Relaxed structures from a DFT study of AlH3I adsorbed on Cu(111)

They can include metastable forms and reference structures, such as a clean host or a free molecule. Learned potentials proposed many of the starting structures, and made any amorphous part.

A slab (AlCu64H3I), relaxed in rev-vdW-DF2 with the first 32 atoms held:
69
Lattice="10.2041 0 0 -5.102 8.837 0 0 0 22.5" pbc="T T F"
Cu 1.276 0.736 6
Cu 3.826 0.736 6
Cu 6.378 0.736 6
Cu 8.929 0.736 6
Cu 0 2.946 6
Cu 2.551 2.946 6
Cu 5.102 2.946 6
Cu 7.653 2.946 6
Cu -1.276 5.155 6
Cu 1.275 5.155 6
Cu 3.826 5.155 6
Cu 6.378 5.155 6
Cu -2.551 7.364 6
Cu 0 7.364 6
Cu 2.551 7.364 6
Cu 5.102 7.364 6
Cu 0 0 8.083
Cu 2.551 0 8.083
Cu 5.102 0 8.083
Cu 7.653 0 8.083
Cu -1.276 2.209 8.083
Cu 1.275 2.209 8.083
Cu 3.826 2.209 8.083
Cu 6.378 2.209 8.083
Cu -2.551 4.418 8.083
Cu 0 4.418 8.083
Cu 2.551 4.418 8.083
Cu 5.102 4.418 8.083
Cu -3.827 6.628 8.083
Cu -1.276 6.628 8.083
Cu 1.276 6.628 8.083
Cu 3.826 6.628 8.083
Cu -0.035 1.497 10.134
Cu 3.795 3.694 10.143
Cu 6.345 3.696 10.143
Cu -0.035 5.908 10.145
Cu 5.07 5.91 10.144
Cu -3.858 8.127 10.142
Cu 3.793 8.126 10.14
Cu 2.531 1.486 10.155
Cu 5.069 1.477 10.197
Cu 7.607 1.488 10.156
Cu -1.307 3.711 10.152
Cu 1.238 3.71 10.153
Cu -2.573 5.907 10.154
Cu 2.508 5.908 10.151
Cu -1.305 8.129 10.169
Cu 1.237 8.129 10.167
Cu 1.207 0.764 12.2
Cu 8.906 0.766 12.2
Cu -0.047 2.965 12.191
Cu 2.504 2.991 12.198
Cu 5.059 3.006 12.195
Cu 7.612 2.992 12.192
Cu -1.336 5.173 12.231
Cu 1.246 5.173 12.23
Cu 3.795 5.18 12.207
Cu 6.327 5.181 12.208
Cu -2.64 7.377 12.178
Cu -0.045 7.388 12.188
Cu 2.55 7.378 12.175
Cu 5.059 7.386 12.21
Cu 3.737 0.775 12.284
Cu 6.379 0.774 12.285
H 6.656 0.743 13.873
H 3.453 0.753 13.865
Al 5.058 0.2 14.366
I 0.011 6.193 14.633
H 5.031 0.508 15.918

A slab (AlCu64H3I), relaxed in rev-vdW-DF2 with the first 32 atoms held:
69
Lattice="10.2041 0 0 -5.102 8.837 0 0 0 22.5" pbc="T T F"
Cu 1.276 0.736 6
Cu 3.826 0.736 6
Cu 6.378 0.736 6
Cu 8.929 0.736 6
Cu 0 2.946 6
Cu 2.551 2.946 6
Cu 5.102 2.946 6
Cu 7.653 2.946 6
Cu -1.276 5.155 6
Cu 1.275 5.155 6
Cu 3.826 5.155 6
Cu 6.378 5.155 6
Cu -2.551 7.364 6
Cu 0 7.364 6
Cu 2.551 7.364 6
Cu 5.102 7.364 6
Cu 0 0 8.083
Cu 2.551 0 8.083
Cu 5.102 0 8.083
Cu 7.653 0 8.083
Cu -1.276 2.209 8.083
Cu 1.275 2.209 8.083
Cu 3.826 2.209 8.083
Cu 6.378 2.209 8.083
Cu -2.551 4.418 8.083
Cu 0 4.418 8.083
Cu 2.551 4.418 8.083
Cu 5.102 4.418 8.083
Cu -3.827 6.628 8.083
Cu -1.276 6.628 8.083
Cu 1.276 6.628 8.083
Cu 3.826 6.628 8.083
Cu 2.513 1.485 10.133
Cu 7.625 1.488 10.141
Cu -1.306 3.701 10.138
Cu 1.24 3.707 10.147
Cu 6.351 3.704 10.147
Cu -3.857 8.114 10.137
Cu -1.303 8.12 10.146
Cu 3.789 8.107 10.149
Cu -0.036 1.502 10.153
Cu 5.074 1.487 10.151
Cu 3.794 3.709 10.159
Cu -2.561 5.9 10.164
Cu -0.025 5.933 10.172
Cu 2.502 5.9 10.176
Cu 5.06 5.907 10.159
Cu 1.25 8.117 10.172
Cu 1.234 0.75 12.204
Cu 3.765 0.807 12.196
Cu 6.346 0.804 12.208
Cu 8.887 0.759 12.197
Cu -0.055 2.929 12.231
Cu 2.513 2.946 12.182
Cu 5.071 2.977 12.214
Cu 7.602 2.963 12.193
Cu 3.802 5.161 12.244
Cu 6.347 5.174 12.217
Cu -2.612 7.378 12.209
Cu 2.543 7.401 12.227
Cu 5.08 7.396 12.195
Cu -0.067 7.495 12.237
Cu 1.215 5.142 12.25
Cu -1.324 5.17 12.259
H -0.111 4.394 13.264
H 0.001 7.892 13.822
Al -0.101 6.195 14.28
I 2.644 5.961 14.697
H -0.756 5.901 15.688

A slab (AlCu64H3I), relaxed in rev-vdW-DF2 with the first 32 atoms held:
69
Lattice="10.2041 0 0 -5.102 8.837 0 0 0 22.5" pbc="T T F"
Cu 1.276 0.736 6
Cu 3.826 0.736 6
Cu 6.378 0.736 6
Cu 8.929 0.736 6
Cu 0 2.946 6
Cu 2.551 2.946 6
Cu 5.102 2.946 6
Cu 7.653 2.946 6
Cu -1.276 5.155 6
Cu 1.275 5.155 6
Cu 3.826 5.155 6
Cu 6.378 5.155 6
Cu -2.551 7.364 6
Cu 0 7.364 6
Cu 2.551 7.364 6
Cu 5.102 7.364 6
Cu 0 0 8.083
Cu 2.551 0 8.083
Cu 5.102 0 8.083
Cu 7.653 0 8.083
Cu -1.276 2.209 8.083
Cu 1.275 2.209 8.083
Cu 3.826 2.209 8.083
Cu 6.378 2.209 8.083
Cu -2.551 4.418 8.083
Cu 0 4.418 8.083
Cu 2.551 4.418 8.083
Cu 5.102 4.418 8.083
Cu -3.827 6.628 8.083
Cu -1.276 6.628 8.083
Cu 1.276 6.628 8.083
Cu 3.826 6.628 8.083
Cu 5.072 1.491 10.135
Cu 7.631 1.481 10.134
Cu -1.308 3.693 10.132
Cu 3.795 3.698 10.138
Cu -0.027 5.909 10.147
Cu 2.525 5.913 10.145
Cu 1.25 8.117 10.148
Cu -0.014 1.481 10.161
Cu 2.51 1.487 10.162
Cu 1.228 3.691 10.17
Cu 6.36 3.704 10.177
Cu -2.592 5.907 10.151
Cu 5.071 5.911 10.152
Cu -3.854 8.126 10.182
Cu -1.319 8.11 10.169
Cu 3.791 8.134 10.152
Cu 3.819 0.762 12.201
Cu 6.317 0.752 12.194
Cu -0.057 2.999 12.241
Cu 2.514 2.998 12.2
Cu 5.053 2.961 12.198
Cu 7.606 2.958 12.239
Cu -1.293 5.181 12.174
Cu 1.236 5.186 12.217
Cu 3.762 5.164 12.195
Cu 6.32 5.158 12.239
Cu -2.555 7.368 12.234
Cu -0.022 7.382 12.214
Cu 2.496 7.387 12.226
Cu 5.001 7.389 12.199
Cu 8.861 0.745 12.27
Cu 1.304 0.795 12.282
H 8.868 2.218 13.183
H 1.499 0.914 13.914
Al -5.065 8.835 14.25
I 6.504 6.407 14.66
H 9.622 0.29 15.677
